Relaxed point defects in Cs2Au2SnS4 (Fddd)

Each is one defect in a periodic cell, named by the atoms that it adds and removes. Nearby atoms may have rearranged, and its site needn't be the most stable one. Unless it was free, the lattice is the bulk crystal's, which may come from another functional.

One S vacancy (Au12Cs12S23Sn6, charge +2), loosely relaxed in r2SCAN+rVV10:
53
Lattice="-9.2104 7.1007 0 -9.2104 -7.1007 0 0 7.1007 12.2117" pbc="T T T"
Cs -13.19 -1.75 1.442
Cs -6.93 -1.783 1.458
Au -8.471 1.672 1.527
S -10.291 0.26 1.626
Au -2.289 1.722 1.577
Au -14.557 1.879 1.566
S -6.674 3.108 1.634
Cs -9.795 5.258 1.614
S -9.815 -3.818 1.748
S -4.014 0.202 1.66
S -16.352 0.444 1.678
S -12.734 3.291 1.658
Sn -5.341 1.672 3.078
Sn -11.511 1.763 3.096
Sn -17.673 1.841 3.164
S -6.601 0.183 4.546
S -4.088 3.184 4.516
Cs -10.276 -1.859 4.591
S -12.879 0.391 4.57
S -10.124 3.144 4.551
S -16.39 3.382 4.612
S -9.69 7.424 4.613
Au -8.401 1.62 4.674
Au -2.298 1.738 4.726
Au -14.618 1.897 4.704
Cs -12.891 5.302 4.708
Cs -6.84 5.338 4.745
Au -16.235 5.033 6.796
S -8.681 -0.322 7.274
Cs -11.487 1.926 7.515
Cs -5.373 1.894 7.458
Cs -8.256 8.675 7.51
S -14.443 3.746 7.652
Au -10.047 5.396 7.685
S -1.804 3.64 7.803
S -8.202 3.995 7.767
Au -3.553 5.191 7.765
S -5.332 6.662 7.804
S -11.91 6.774 7.757
Sn -0.836 5.53 8.878
Sn -13.245 5.273 9.12
Sn -6.819 5.345 9.234
Au -16.532 6.44 9.204
S -11.83 4.024 10.648
S -14.749 6.509 10.623
S -8.135 6.819 10.65
S -5.523 3.887 10.684
Au -10.009 5.456 10.706
S -1.783 6.577 10.791
Au -3.669 5.246 10.869
Cs -11.719 8.744 10.89
Cs -5.195 8.784 10.909
Cs -8.57 2.109 11.023

One S vacancy (Au12Cs12S23Sn6, charge -2), loosely relaxed in r2SCAN+rVV10:
53
Lattice="-9.2104 7.1007 0 -9.2104 -7.1007 0 0 7.1007 12.2117" pbc="T T T"
S -16.39 -0.169 1.035
Au -14.728 1.459 1.198
Cs -13.026 -1.861 1.284
Cs -6.945 -1.802 1.435
Au -8.517 1.793 1.435
S -13.07 3.089 1.528
S -6.71 3.217 1.525
Cs -10.211 5.445 1.532
S -10.292 0.325 1.552
Au -2.292 1.83 1.626
S -4.092 0.351 1.685
S -9.743 -3.8 1.754
Sn -11.697 1.722 2.974
Sn -17.393 1.723 3.114
Sn -5.429 1.823 3.068
S -12.96 0.25 4.407
S -10.416 3.21 4.417
S -6.773 0.388 4.483
S -4.189 3.3 4.538
Cs -6.999 5.416 4.542
Au -8.588 1.809 4.559
Au -2.413 1.813 4.744
Au -14.612 1.88 4.656
S -16.263 3.518 4.696
Cs -13.188 5.329 4.723
S -9.839 7.48 4.678
Cs -10.025 -1.862 4.848
Cs -8.273 8.844 7.42
Cs -11.507 1.675 7.459
Cs -5.4 1.724 7.537
Au -9.921 5.329 7.464
S -8.116 3.903 7.628
Au -16.092 5.344 7.581
S -5.365 6.627 7.614
S -11.754 6.726 7.581
S -8.603 -0.193 7.719
Au -3.521 5.207 7.747
S -14.369 3.785 7.771
S -1.656 3.883 8.062
Sn -13.036 5.31 9.096
Sn -6.787 5.33 9.081
Sn -0.233 5.385 9.522
S -11.605 3.915 10.505
S -14.355 6.65 10.513
S -8.054 6.869 10.494
S -5.579 3.892 10.611
Au -9.868 5.439 10.604
S -2.003 6.824 10.639
Au -3.77 5.348 10.747
Cs -11.609 8.848 10.765
Cs -5.143 8.852 10.834
Cs -8.591 1.995 10.867
Au -16.654 5.67 11.195

One S vacancy (Au12Cs12S23Sn6, charge +1, atomic moments summing to 0.6 μB), loosely relaxed in r2SCAN+rVV10:
53
Lattice="-9.2104 7.1007 0 -9.2104 -7.1007 0 0 7.1007 12.2117" pbc="T T T"
Cs -6.902 -1.763 1.437
Cs -13.091 -1.741 1.459
Au -14.61 1.833 1.53
Au -8.48 1.784 1.465
Au -2.293 1.793 1.546
S -6.677 3.212 1.548
Cs -9.918 5.307 1.455
S -10.272 0.342 1.596
S -4.037 0.286 1.632
S -16.406 0.395 1.644
S -12.808 3.273 1.632
S -9.787 -3.78 1.757
Sn -5.375 1.767 3.029
Sn -17.683 1.818 3.146
Sn -11.533 1.799 3.082
S -6.644 0.303 4.5
S -12.833 0.357 4.548
S -10.198 3.224 4.537
S -4.108 3.276 4.453
Au -8.423 1.761 4.629
S -16.394 3.284 4.632
S -9.779 7.424 4.554
Cs -10.071 -1.737 4.67
Au -14.609 1.816 4.7
Au -2.343 1.801 4.669
Cs -13.011 5.311 4.737
Cs -6.925 5.343 4.737
Au -16.124 4.917 7.173
Cs -5.286 1.913 7.438
Cs -8.485 8.691 7.529
S -8.605 -0.552 7.596
Cs -11.351 1.694 7.58
S -2.03 3.731 7.622
Au -3.742 5.277 7.648
Au -10.035 5.286 7.667
S -14.29 3.616 7.759
S -8.206 3.878 7.784
S -11.858 6.708 7.773
S -5.517 6.748 7.768
Sn -0.641 5.057 9.18
Sn -13.141 5.216 9.192
Sn -6.879 5.336 9.201
Au -16.266 6.661 9.343
S -5.575 3.891 10.648
S -1.85 6.617 10.611
S -8.17 6.831 10.631
S -11.742 3.903 10.676
Au -3.722 5.275 10.737
Au -9.993 5.417 10.754
S -14.455 6.562 10.753
Cs -11.638 8.839 10.821
Cs -5.224 8.78 10.872
Cs -8.631 2.076 11.019

One Au vacancy (Au11Cs12S24Sn6, charge -1), relaxed in r2SCAN+rVV10:
53
Lattice="-9.2104 7.1007 0 -9.2104 -7.1007 0 0 7.1007 12.2117" pbc="T T T"
Cs -13.044 -1.777 1.419
Cs -7.121 -1.578 1.411
Cs -9.767 5.133 1.413
Au -2.328 1.717 1.477
Au -14.551 1.822 1.475
S -9.77 -3.903 1.581
S -16.324 0.347 1.579
S -4.129 0.292 1.614
S -12.752 3.251 1.617
S -10.194 0.259 1.677
S -6.687 3.29 1.674
Sn -11.447 1.715 3.017
Sn -17.649 1.775 3.024
Sn -5.434 1.831 3.011
S -6.668 0.312 4.476
S -12.841 0.385 4.545
S -10.214 3.232 4.487
S -4.043 3.163 4.542
S -16.409 3.292 4.46
S -9.681 7.363 4.463
Au -2.265 1.706 4.631
Au -14.616 1.847 4.634
Au -8.439 1.774 4.608
Cs -13.043 5.326 4.631
Cs -10.077 -1.788 4.688
Cs -6.806 5.333 4.687
Cs -8.439 8.877 7.442
Cs -11.497 1.79 7.494
Cs -5.391 1.757 7.49
Au -16.127 5.322 7.545
Au -9.966 5.325 7.545
Au -3.835 5.319 7.612
S -8.712 -0.334 7.694
S -2.081 3.828 7.746
S -14.34 3.869 7.68
S -8.169 3.883 7.694
S -11.752 6.78 7.679
S -5.587 6.816 7.744
Sn -13.046 5.326 9.131
Sn -6.895 5.345 9.16
Sn -0.775 5.304 9.159
S -8.244 6.822 10.533
S -8.634 10.934 10.538
S -11.766 3.852 10.579
S -14.323 6.804 10.578
S -5.651 3.909 10.666
Au -16.098 5.336 10.696
Au -9.993 5.323 10.693
S -2.02 6.744 10.663
Cs -8.443 1.776 10.814
Au -3.836 5.327 10.789
Cs -11.447 8.821 10.912
Cs -5.433 8.931 10.911

One Sn vacancy (Au12Cs12S24Sn5, charge -4), relaxed in r2SCAN+rVV10:
53
Lattice="-9.2104 7.1007 0 -9.2104 -7.1007 0 0 7.1007 12.2117" pbc="T T T"
Cs -13.045 -1.777 1.342
S -9.943 -3.562 1.357
S -16.149 -0.004 1.351
Au -14.547 1.617 1.445
Au -2.333 1.915 1.446
Au -8.439 1.768 1.482
Cs -6.906 -2.126 1.578
S -10.217 0.309 1.62
S -4.062 0.308 1.614
S -12.822 3.229 1.616
S -6.665 3.231 1.621
Cs -9.976 5.671 1.578
Sn -11.544 1.77 3.052
Sn -5.336 1.771 3.051
Cs -9.974 -2.128 4.524
S -12.822 0.308 4.485
S -6.664 0.312 4.483
S -10.218 3.233 4.482
S -4.06 3.234 4.486
Cs -6.906 5.669 4.52
Au -8.44 1.774 4.622
Au -2.332 1.626 4.654
Au -14.547 1.92 4.653
S -16.148 3.542 4.746
S -9.941 7.104 4.743
Cs -13.046 5.321 4.757
Cs -8.443 8.871 7.244
Au -16.152 5.233 7.433
Au -9.94 5.405 7.432
Cs -11.494 1.787 7.453
Cs -5.389 1.758 7.453
S -8.697 -0.363 7.63
S -8.182 3.903 7.634
Au -3.835 5.319 7.596
S -5.608 6.796 7.75
S -14.331 3.825 7.783
S -2.06 3.845 7.753
S -11.762 6.813 7.776
Sn -13.048 5.324 9.156
Sn -6.951 5.322 9.157
Sn -0.718 5.325 9.157
S -11.762 3.833 10.534
S -14.327 6.824 10.53
S -5.606 3.849 10.563
S -2.062 6.804 10.56
Au -3.836 5.329 10.717
S -8.183 6.744 10.677
S -8.695 11.014 10.684
Au -9.942 5.242 10.876
Au -16.151 5.421 10.888
Cs -11.488 8.859 10.86
Cs -5.391 8.891 10.86
Cs -8.443 1.777 11.068

One Sn vacancy (Au12Cs12S24Sn5, charge -3, atomic moments summing to 0.7 μB), relaxed in r2SCAN+rVV10:
53
Lattice="-9.2104 7.1007 0 -9.2104 -7.1007 0 0 7.1007 12.2117" pbc="T T T"
S -16.19 -0.005 1.343
S -9.906 -3.563 1.353
Cs -13.046 -1.779 1.361
Au -14.592 1.612 1.455
Au -8.44 1.767 1.491
Au -2.292 1.921 1.46
Cs -6.877 -2.048 1.56
S -10.227 0.317 1.622
S -4.021 0.323 1.62
S -12.866 3.213 1.621
S -6.656 3.222 1.622
Cs -10.008 5.589 1.558
Sn -11.56 1.77 3.051
Sn -5.322 1.771 3.051
Cs -10.002 -2.048 4.544
S -12.864 0.323 4.48
S -6.656 0.321 4.48
S -10.228 3.226 4.478
S -4.018 3.22 4.479
Cs -6.875 5.591 4.539
Au -2.289 1.622 4.639
Au -8.441 1.776 4.61
Au -14.591 1.924 4.644
Cs -13.048 5.322 4.739
S -9.905 7.104 4.749
S -16.186 3.542 4.753
Cs -8.442 8.87 7.307
Au -16.139 5.202 7.436
Au -9.954 5.435 7.439
Cs -11.475 1.771 7.454
Cs -5.405 1.775 7.454
S -8.677 -0.382 7.626
S -8.2 3.925 7.626
Au -3.833 5.318 7.601
S -5.608 6.795 7.747
S -14.313 3.813 7.771
S -2.055 3.847 7.751
S -11.781 6.825 7.765
Sn -13.05 5.324 9.157
Sn -6.944 5.323 9.155
Sn -0.72 5.325 9.158
S -11.78 3.82 10.545
S -14.309 6.838 10.543
S -5.608 3.852 10.566
S -2.057 6.801 10.565
Au -3.835 5.329 10.712
S -8.2 6.721 10.684
S -8.675 11.035 10.692
Au -9.953 5.21 10.868
Au -16.139 5.454 10.889
Cs -11.47 8.875 10.858
Cs -5.407 8.874 10.858
Cs -8.443 1.778 11.002

One interstitial S atom (Au12Cs12S25Sn6, charge -2), loosely relaxed in r2SCAN+rVV10:
55
Lattice="-9.2104 7.1007 0 -9.2104 -7.1007 0 0 7.1007 12.2117" pbc="T T T"
S -0.726 0.918 0.697
Cs -7.168 -1.808 1.438
S -4.282 0.037 1.43
Cs -9.675 4.985 1.416
Cs -13.154 -1.664 1.467
Au -14.408 1.854 1.525
Au -8.386 1.72 1.556
S -6.626 3.216 1.588
S -12.653 3.352 1.624
S -16.093 0.325 1.671
S -10.224 0.323 1.705
Au -2.757 1.851 1.653
S -10.463 -3.475 2.246
Sn -18.013 1.72 2.7
Sn -5.075 1.891 2.978
Sn -11.483 1.845 3.124
S -16.618 3.198 4.226
S -6.478 0.42 4.436
Au -14.735 1.911 4.523
S -9.844 7.429 4.493
S -12.875 0.522 4.608
Au -8.291 1.816 4.638
S -10.127 3.221 4.61
Cs -12.948 5.399 4.595
Cs -6.904 5.438 4.647
Au -2.389 1.838 4.827
S -4.168 3.363 4.828
Cs -10.086 -1.596 4.882
Cs -8.353 8.862 7.311
Cs -5.37 1.687 7.504
Au -16.018 5.238 7.493
Au -3.822 5.217 7.536
Au -9.928 5.329 7.535
Cs -11.408 1.75 7.554
S -14.223 3.798 7.593
S -8.595 -0.422 7.692
S -2.051 3.722 7.693
S -8.128 3.887 7.654
S -11.721 6.77 7.709
S -5.537 6.764 7.715
Sn -12.97 5.236 9.111
Sn -0.735 5.201 9.084
Sn -6.865 5.329 9.15
S -2.008 6.708 10.43
Cs -8.032 1.592 10.55
S -8.208 6.8 10.54
S -8.62 10.81 10.471
S -11.705 3.802 10.607
S -14.294 6.664 10.557
S -5.615 3.897 10.665
Au -16.058 5.176 10.661
Au -9.941 5.281 10.703
Au -3.8 5.306 10.711
Cs -5.338 8.836 10.84
Cs -11.509 8.821 10.869

One interstitial S atom (Au12Cs12S25Sn6, charge -1, atomic moments summing to 0.7 μB), relaxed in r2SCAN+rVV10:
55
Lattice="-9.2104 7.1007 0 -9.2104 -7.1007 0 0 7.1007 12.2117" pbc="T T T"
S -9.842 -6.083 0.748
Cs -7.078 -1.799 1.385
Cs -13.16 -1.666 1.444
Cs -9.756 5.028 1.381
Au -8.451 1.738 1.52
Au -14.453 1.842 1.498
S -4.214 0.338 1.64
Au -2.61 2.072 1.635
S -6.687 3.226 1.638
S -12.716 3.356 1.588
S -16.116 0.291 1.707
S -10.265 0.332 1.676
S -10.245 -3.357 2.13
Sn -17.898 1.775 2.777
Sn -5.438 1.78 3.132
Sn -11.526 1.858 3.09
S -16.519 3.249 4.269
Au -14.685 1.895 4.55
S -9.792 7.456 4.483
S -6.726 0.28 4.557
S -12.855 0.474 4.574
S -4.21 3.23 4.647
S -10.207 3.287 4.562
Cs -13.019 5.377 4.636
Au -8.46 1.793 4.696
Au -2.389 1.788 4.708
Cs -6.918 5.451 4.676
Cs -10.067 -1.609 4.882
Cs -8.33 8.85 7.334
Cs -11.402 1.727 7.547
Cs -5.326 1.689 7.503
Au -16.014 5.207 7.499
Au -9.916 5.304 7.531
S -14.222 3.765 7.615
S -8.108 3.871 7.635
Au -3.789 5.222 7.556
S -8.592 -0.452 7.697
S -2.041 3.709 7.675
S -11.711 6.741 7.692
S -5.509 6.756 7.711
Sn -12.964 5.222 9.108
Sn -0.71 5.165 9.092
Sn -6.852 5.319 9.132
Cs -8.027 1.603 10.488
S -14.299 6.659 10.542
S -1.959 6.667 10.486
S -8.185 6.787 10.53
S -8.603 10.777 10.488
S -11.693 3.801 10.61
S -5.59 3.882 10.634
Au -16.054 5.161 10.656
Au -9.922 5.274 10.698
Au -3.769 5.278 10.693
Cs -11.507 8.798 10.838
Cs -5.315 8.825 10.847

One interstitial Cs atom (Au12Cs13S24Sn6, charge +1), relaxed in r2SCAN+rVV10:
55
Lattice="-9.2104 7.1007 0 -9.2104 -7.1007 0 0 7.1007 12.2117" pbc="T T T"
Cs -12.292 -2.065 0.664
Cs -9.798 5.373 1.318
Cs -6.904 -1.729 1.415
S -16.415 0.7 1.363
Au -8.387 1.748 1.408
Au -14.52 2.016 1.358
Au -2.238 1.728 1.509
S -6.557 3.139 1.486
S -12.675 3.379 1.53
S -9.754 -3.797 1.646
S -3.999 0.252 1.576
S -10.212 0.362 1.622
Cs -14.502 -1.22 2.925
Sn -5.313 1.709 3.017
Sn -11.453 1.912 3.002
Sn -17.605 1.92 3.07
S -10.09 3.303 4.423
S -9.644 7.482 4.45
S -6.626 0.261 4.464
Au -8.383 1.742 4.547
S -4.084 3.175 4.527
S -16.382 3.402 4.523
Au -2.254 1.782 4.644
Cs -12.928 5.383 4.606
Cs -10.046 -1.715 4.728
S -12.681 0.675 4.673
Au -14.555 2.015 4.682
Cs -7.455 5.08 5.276
Cs -11.283 1.696 7.442
Cs -5.358 1.702 7.517
S -14.247 3.783 7.504
Au -16.038 5.24 7.466
Cs -8.354 8.856 7.512
Au -3.801 5.227 7.595
Au -9.916 5.265 7.609
S -11.646 6.794 7.56
S -8.584 -0.388 7.689
S -1.996 3.798 7.684
S -5.597 6.66 7.73
S -8.224 3.711 8.014
Sn -12.974 5.272 8.915
Sn -0.692 5.263 9.122
Sn -6.825 5.253 9.285
S -11.557 3.712 10.139
S -14.184 6.669 10.496
Au -15.987 5.248 10.639
Au -9.87 5.271 10.554
S -2.024 6.699 10.558
S -8.584 10.921 10.565
S -5.57 3.766 10.716
S -8.136 6.786 10.651
Cs -5.223 8.8 10.715
Cs -8.558 1.731 10.771
Au -3.782 5.226 10.765
Cs -11.434 8.858 10.754

One interstitial Au atom (Au13Cs12S24Sn6, charge +1), relaxed in r2SCAN+rVV10:
55
Lattice="-9.2104 7.1007 0 -9.2104 -7.1007 0 0 7.1007 12.2117" pbc="T T T"
S -9.564 -4.038 1.359
Cs -6.574 -1.848 1.365
Cs -13.452 -1.72 1.373
S -10.461 0.462 1.372
Au -8.533 1.71 1.414
Au -2.272 1.798 1.416
Cs -9.992 5.314 1.399
Au -10.012 -1.788 1.495
Au -14.605 1.768 1.455
S -16.401 0.329 1.612
S -4.041 0.355 1.6
S -12.816 3.215 1.609
S -6.759 3.151 1.589
Sn -5.401 1.76 3.04
Sn -17.578 1.783 3.14
Sn -11.641 1.77 3.145
S -6.683 0.253 4.441
S -4.124 3.28 4.435
S -12.891 0.257 4.54
S -10.239 3.174 4.517
S -16.342 3.325 4.517
S -9.758 7.486 4.526
Au -8.481 1.688 4.578
Au -2.314 1.862 4.579
Au -14.613 1.796 4.656
Cs -7.005 5.279 4.741
Cs -12.983 5.377 4.743
Cs -10.015 -1.767 4.935
Cs -5.397 1.78 7.424
Cs -11.524 1.782 7.561
Au -16.123 5.319 7.568
Au -9.993 5.341 7.618
Au -3.852 5.33 7.578
Cs -8.436 8.888 7.551
S -8.684 -0.315 7.733
S -14.333 3.87 7.687
S -8.229 3.862 7.726
S -2.081 3.862 7.74
S -11.759 6.817 7.724
S -5.635 6.787 7.688
Sn -6.905 5.321 9.15
Sn -13.075 5.35 9.147
Sn -0.775 5.326 9.18
S -5.569 3.851 10.546
S -14.41 6.817 10.549
S -11.807 3.913 10.639
S -8.167 6.764 10.641
S -2.041 6.816 10.625
S -8.712 10.937 10.618
Cs -8.33 1.711 10.673
Au -16.153 5.311 10.708
Au -9.987 5.34 10.738
Au -3.822 5.353 10.711
Cs -11.645 8.949 10.676
Cs -5.37 8.874 10.779

One interstitial Sn atom (Au12Cs12S24Sn7, charge +4), loosely relaxed in r2SCAN+rVV10:
55
Lattice="-9.2104 7.1007 0 -9.2104 -7.1007 0 0 7.1007 12.2117" pbc="T T T"
Sn -10.53 -2.047 0.58
S -9.474 -4.101 1.336
Cs -6.589 -1.816 1.419
Au -8.581 1.389 1.424
Au -2.207 1.775 1.406
Au -14.72 1.87 1.391
Cs -9.989 5.281 1.419
S -6.91 2.946 1.481
S -12.806 3.128 1.533
Cs -13.959 -1.603 1.562
S -3.995 0.358 1.565
S -16.608 0.586 1.576
S -10.31 -0.011 1.946
Sn -5.412 1.729 2.985
Sn -11.833 1.762 3.222
Sn -17.529 1.812 3.431
S -4.11 3.324 4.272
S -6.643 0.265 4.469
Au -2.312 1.904 4.541
S -10.283 3.072 4.491
S -13.064 0.225 4.57
Au -8.509 1.612 4.563
Au -14.708 1.839 4.716
S -16.342 3.476 4.654
Cs -12.952 5.436 4.727
S -9.772 7.512 4.694
Cs -7.1 5.158 4.777
Cs -10.101 -1.821 4.948
Cs -5.347 1.893 7.352
Cs -11.488 1.688 7.547
Au -16.009 5.319 7.601
Au -3.77 5.29 7.577
Au -9.992 5.426 7.618
S -5.547 6.763 7.588
Cs -8.335 8.955 7.643
S -8.617 -0.377 7.696
S -14.195 3.888 7.74
S -2.03 3.802 7.816
S -8.267 3.919 7.806
S -11.719 6.942 7.756
Sn -6.717 5.32 9.11
Sn -13.193 5.578 9.108
Sn -0.715 5.311 9.198
Au -9.844 5.428 10.33
Cs -8.299 1.679 10.549
S -5.53 3.84 10.585
S -8.029 6.818 10.564
S -1.997 6.804 10.629
S -14.387 6.965 10.639
S -11.802 4.127 10.739
Au -3.776 5.34 10.727
Au -16.089 5.397 10.748
Cs -5.262 8.867 10.738
S -8.599 10.981 10.657
Cs -11.46 8.966 10.807

One interstitial Sn atom (Au12Cs12S24Sn7, charge +2), relaxed in r2SCAN+rVV10:
55
Lattice="-9.2104 7.1007 0 -9.2104 -7.1007 0 0 7.1007 12.2117" pbc="T T T"
Sn -11.27 -2.263 0.511
S -9.496 -3.901 1.364
Cs -6.746 -1.699 1.417
Au -2.189 1.852 1.403
Cs -9.974 5.325 1.389
Au -8.565 1.579 1.477
Au -14.709 1.949 1.48
S -6.803 3.036 1.506
S -3.962 0.409 1.616
S -16.556 0.563 1.64
S -12.828 3.269 1.591
S -10.392 0.203 1.687
Cs -14.138 -1.445 1.972
Sn -5.383 1.787 3.037
Sn -11.653 1.786 3.093
Sn -17.657 1.916 3.271
S -4.165 3.357 4.442
S -6.618 0.308 4.501
S -10.224 3.179 4.468
S -12.978 0.417 4.584
Au -8.441 1.72 4.583
Au -2.36 1.941 4.621
S -16.431 3.47 4.617
S -9.817 7.557 4.589
Au -14.713 1.926 4.693
Cs -12.981 5.384 4.689
Cs -10.08 -1.68 4.784
Cs -7.192 5.259 4.881
Cs -11.43 1.652 7.412
Cs -5.282 1.781 7.478
S -14.267 3.795 7.649
Au -16.023 5.292 7.58
Au -9.906 5.314 7.579
Au -3.8 5.319 7.578
Cs -8.398 8.909 7.596
S -8.58 -0.344 7.709
S -2.02 3.866 7.733
S -11.682 6.785 7.705
S -5.582 6.782 7.669
S -8.163 3.827 7.834
Sn -13.002 5.269 9.059
Sn -6.766 5.321 9.176
Sn -0.707 5.333 9.162
S -11.53 3.649 10.26
Au -9.817 5.238 10.46
S -5.512 3.874 10.643
S -8.12 6.786 10.616
S -1.981 6.832 10.592
S -8.639 10.974 10.619
Cs -8.193 1.608 10.682
Au -3.749 5.36 10.742
Au -15.996 5.228 10.765
S -14.111 6.56 10.769
Cs -11.497 8.919 10.814
Cs -5.286 8.854 10.78

One interstitial Sn atom (Au12Cs12S24Sn7, charge +3, atomic moments summing to 0.7 μB), loosely relaxed in r2SCAN+rVV10:
55
Lattice="-9.2104 7.1007 0 -9.2104 -7.1007 0 0 7.1007 12.2117" pbc="T T T"
Sn -10.956 -2.144 0.57
S -9.5 -4.014 1.334
Cs -6.7 -1.761 1.43
Au -8.549 1.515 1.433
Au -2.217 1.81 1.387
Au -14.671 1.938 1.437
Cs -9.961 5.33 1.402
S -6.852 3.03 1.518
S -4.006 0.388 1.565
S -16.545 0.61 1.584
S -12.756 3.195 1.564
Cs -14.082 -1.497 1.776
S -10.268 0.088 1.887
Sn -5.385 1.767 3.014
Sn -11.682 1.756 3.158
Sn -17.593 1.87 3.334
S -4.108 3.343 4.35
S -6.607 0.293 4.494
S -10.225 3.129 4.5
S -13.005 0.33 4.574
Au -8.443 1.678 4.601
Au -2.318 1.908 4.564
S -16.389 3.468 4.629
S -9.777 7.516 4.613
Au -14.704 1.883 4.692
Cs -12.956 5.396 4.674
Cs -10.097 -1.762 4.905
Cs -7.104 5.214 4.868
Cs -5.299 1.831 7.432
Cs -11.505 1.691 7.489
S -14.29 3.855 7.635
Au -16.07 5.324 7.558
Au -3.806 5.311 7.606
Au -9.934 5.353 7.595
Cs -8.388 8.926 7.619
S -8.645 -0.337 7.706
S -11.695 6.835 7.704
S -5.576 6.789 7.671
S -2.052 3.832 7.792
S -8.197 3.864 7.84
Sn -13.091 5.38 9.046
Sn -6.748 5.321 9.178
Sn -0.74 5.335 9.186
S -11.671 3.81 10.404
Au -9.848 5.297 10.402
Cs -8.227 1.631 10.606
S -5.518 3.861 10.646
S -8.11 6.788 10.616
S -2.003 6.837 10.621
S -8.64 10.983 10.633
Au -16.045 5.3 10.732
S -14.23 6.728 10.675
Au -3.769 5.363 10.766
Cs -11.48 8.921 10.798
Cs -5.327 8.879 10.755

One interstitial Sn atom (Au12Cs12S24Sn7, charge +1, atomic moments summing to 0.6 μB), relaxed in r2SCAN+rVV10:
55
Lattice="-9.2104 7.1007 0 -9.2104 -7.1007 0 0 7.1007 12.2117" pbc="T T T"
Sn -11.303 -2.234 0.382
S -9.508 -3.652 1.315
Cs -6.724 -1.673 1.418
Au -2.133 1.995 1.45
Cs -9.996 5.343 1.427
Au -8.518 1.623 1.485
S -6.725 3.048 1.534
Au -14.794 1.968 1.573
S -12.879 3.261 1.62
S -10.364 0.265 1.662
S -3.843 0.446 1.65
S -16.644 0.583 1.688
Cs -14.115 -1.382 1.968
Sn -11.628 1.799 3.087
Sn -5.299 1.793 3.057
Sn -17.936 1.845 3.352
S -6.59 0.321 4.49
S -10.199 3.196 4.464
S -4.044 3.31 4.474
S -12.905 0.4 4.587
Au -8.412 1.737 4.571
Cs -10.034 -1.729 4.715
Au -14.705 1.844 4.711
S -16.463 3.323 4.676
Cs -13.029 5.312 4.693
Au -2.323 1.773 4.752
Cs -7.095 5.275 4.844
S -9.844 7.28 4.834
Cs -11.408 1.656 7.385
Cs -5.324 1.776 7.483
Au -9.92 5.363 7.481
S -14.307 3.762 7.639
Au -16.053 5.271 7.554
Au -3.768 5.308 7.551
Cs -8.386 8.895 7.617
S -8.592 -0.345 7.712
S -1.998 3.847 7.724
S -11.752 6.777 7.685
S -5.532 6.791 7.652
S -8.159 3.876 7.755
Sn -13.048 5.257 9.034
Sn -6.767 5.341 9.132
Sn -0.707 5.322 9.163
S -11.507 3.673 10.156
Au -9.805 5.297 10.363
S -5.534 3.877 10.607
S -8.086 6.828 10.561
S -1.99 6.819 10.587
S -8.675 10.957 10.648
Cs -8.251 1.668 10.735
Au -3.761 5.35 10.722
S -14.172 6.566 10.727
Au -16.038 5.218 10.775
Cs -11.543 8.905 10.825
Cs -5.228 8.864 10.811

S in place of one Cs atom (Au12Cs11S25Sn6, charge +1), loosely relaxed in r2SCAN+rVV10:
54
Lattice="-9.2104 7.1007 0 -9.2104 -7.1007 0 0 7.1007 12.2117" pbc="T T T"
Cs -6.692 -1.626 1.215
Cs -10.187 5.124 1.225
Cs -13.061 -1.819 1.339
Au -8.422 1.731 1.43
S -10.256 0.336 1.486
S -6.586 3.117 1.554
S -9.566 -3.639 1.7
Au -14.86 1.628 1.676
S -13.068 3.067 1.671
S -16.646 0.155 1.818
S -3.762 0.343 1.829
Au -2.031 1.856 1.771
Sn -11.565 1.68 3.011
Sn -5.298 1.755 3.086
Sn -17.645 1.9 3.094
S -10.276 3.169 4.423
S -12.709 0.085 4.455
S -6.65 0.292 4.463
Au -8.45 1.75 4.535
S -4.178 3.334 4.528
Cs -9.832 -1.609 4.672
Au -14.448 1.518 4.827
S -16.06 3.121 4.756
Cs -7.112 5.224 4.756
Cs -13.046 5.275 4.812
Au -2.251 2.197 5.061
S -9.401 8.342 5.36
S -8.244 10.009 6.302
Cs -11.467 1.703 7.493
Cs -5.459 1.742 7.515
Au -3.9 5.319 7.478
S -2.107 3.857 7.61
Au -16.178 5.076 7.577
Au -10.067 5.28 7.585
S -5.703 6.767 7.58
S -8.623 -0.412 7.704
S -8.311 3.79 7.704
S -11.839 6.743 7.713
S -14.318 3.72 7.769
Sn -6.989 5.324 9.055
Sn -0.799 5.259 9.106
Sn -13.076 5.264 9.184
S -5.651 3.855 10.483
S -2.086 6.768 10.52
S -11.808 3.77 10.626
Au -3.87 5.31 10.595
S -8.277 6.716 10.564
S -14.383 6.762 10.598
Cs -11.447 8.807 10.625
S -8.711 10.929 10.572
Au -10.02 5.222 10.736
Au -16.167 5.313 10.718
Cs -5.52 8.805 10.669
Cs -8.463 1.742 10.841

S in place of one Cs atom (Au12Cs11S25Sn6, charge -1), loosely relaxed in r2SCAN+rVV10:
54
Lattice="-9.2104 7.1007 0 -9.2104 -7.1007 0 0 7.1007 12.2117" pbc="T T T"
Cs -13.036 -1.806 1.406
Cs -6.881 -1.782 1.387
Au -2.278 1.804 1.44
Cs -10.133 5.288 1.359
S -4.1 0.384 1.49
Au -8.454 1.797 1.457
S -16.406 0.166 1.585
S -10.219 0.317 1.566
Au -14.677 1.693 1.577
S -6.69 3.271 1.617
S -9.659 -3.899 1.656
S -12.908 3.166 1.716
Sn -5.368 1.787 3.015
Sn -17.717 1.584 3.063
Sn -11.505 1.711 3.075
S -6.64 0.279 4.445
S -9.873 7.273 4.445
S -12.681 0.151 4.51
S -10.224 3.18 4.517
S -4.103 3.231 4.5
Au -8.437 1.719 4.612
Au -2.359 1.727 4.622
Au -14.515 1.529 4.731
Cs -9.89 -1.863 4.797
S -16.336 2.923 4.759
Cs -13.023 5.322 4.786
Cs -7.012 5.283 4.792
S -8.209 9.904 6.456
Cs -5.397 1.742 7.518
Cs -11.53 1.766 7.543
Au -16.132 5.302 7.603
Au -9.972 5.337 7.624
Au -3.893 5.349 7.609
S -8.657 -0.255 7.748
S -2.103 3.9 7.738
S -11.711 6.839 7.748
S -5.681 6.813 7.673
S -8.229 3.832 7.772
S -14.277 3.918 7.754
Sn -0.762 5.35 9.134
Sn -12.995 5.365 9.184
Sn -6.939 5.367 9.153
S -5.62 3.892 10.593
S -2.074 6.832 10.579
Cs -5.604 8.981 10.64
S -11.787 3.832 10.654
Au -3.856 5.373 10.723
S -8.226 6.742 10.685
S -14.251 6.851 10.653
Cs -11.354 8.898 10.704
S -8.661 11.096 10.663
Cs -8.43 1.777 10.827
Au -9.987 5.265 10.812
Au -16.08 5.445 10.764
